Relaxed surfaces of LiMgOF (P4/mmm)

Miller indices refer to the conventional cell with roughly a = 2.9 Å, c = 4.2 Å. A slab's termination, or an adsorbate's site, needn't be the most stable one. Unless it was free, the lattice is the bulk crystal's, which may come from another functional.

A (001) slab (4 F, 4 Li, 4 Mg and 4 O atoms), relaxed in r2SCAN with the first 8 atoms held:
16
Lattice="2.9038 0 0 0 2.9038 0 0 0 28.8915" pbc="T T F"
Li 0 0 11.323
F 1.452 1.452 11.323
O 0 0 13.405
Mg 1.452 1.452 13.405
Li 0 0 15.487
F 1.452 1.452 15.487
O 0 0 17.568
Mg 1.452 1.452 17.568
F 1.452 1.452 7.147
Li 0 0 7.263
Mg 1.452 1.452 9.236
O 0 0 9.25
Li 0 0 19.652
F 1.452 1.452 19.653
O 0 0 21.74
Mg 1.452 1.452 21.735

A (110) slab (7 F, 7 Li, 7 Mg and 7 O atoms), relaxed in r2SCAN:
28
Lattice="4.1066 0 0 0 4.1633 0 0 0 26.6399" pbc="T T F"
Li 0 0 7.075
F 2.053 0 7.077
O 0 2.082 7.137
Mg 2.053 2.082 7.217
F 0 0 9.217
Li 2.053 0 9.213
Mg 0 2.082 9.204
O 2.053 2.082 9.219
Li 0 0 11.259
F 2.053 0 11.264
O 0 2.082 11.265
Mg 2.053 2.082 11.27
F 0 0 13.32
Li 2.053 0 13.32
Mg 0 2.082 13.32
O 2.053 2.082 13.32
Li 0 0 15.38
F 2.053 0 15.376
O 0 2.082 15.375
Mg 2.053 2.082 15.37
F 0 0 17.423
Li 2.053 0 17.427
Mg 0 2.082 17.436
O 2.053 2.082 17.421
Mg 2.053 2.082 19.423
O 0 2.082 19.502
Li 0 0 19.565
F 2.053 0 19.563
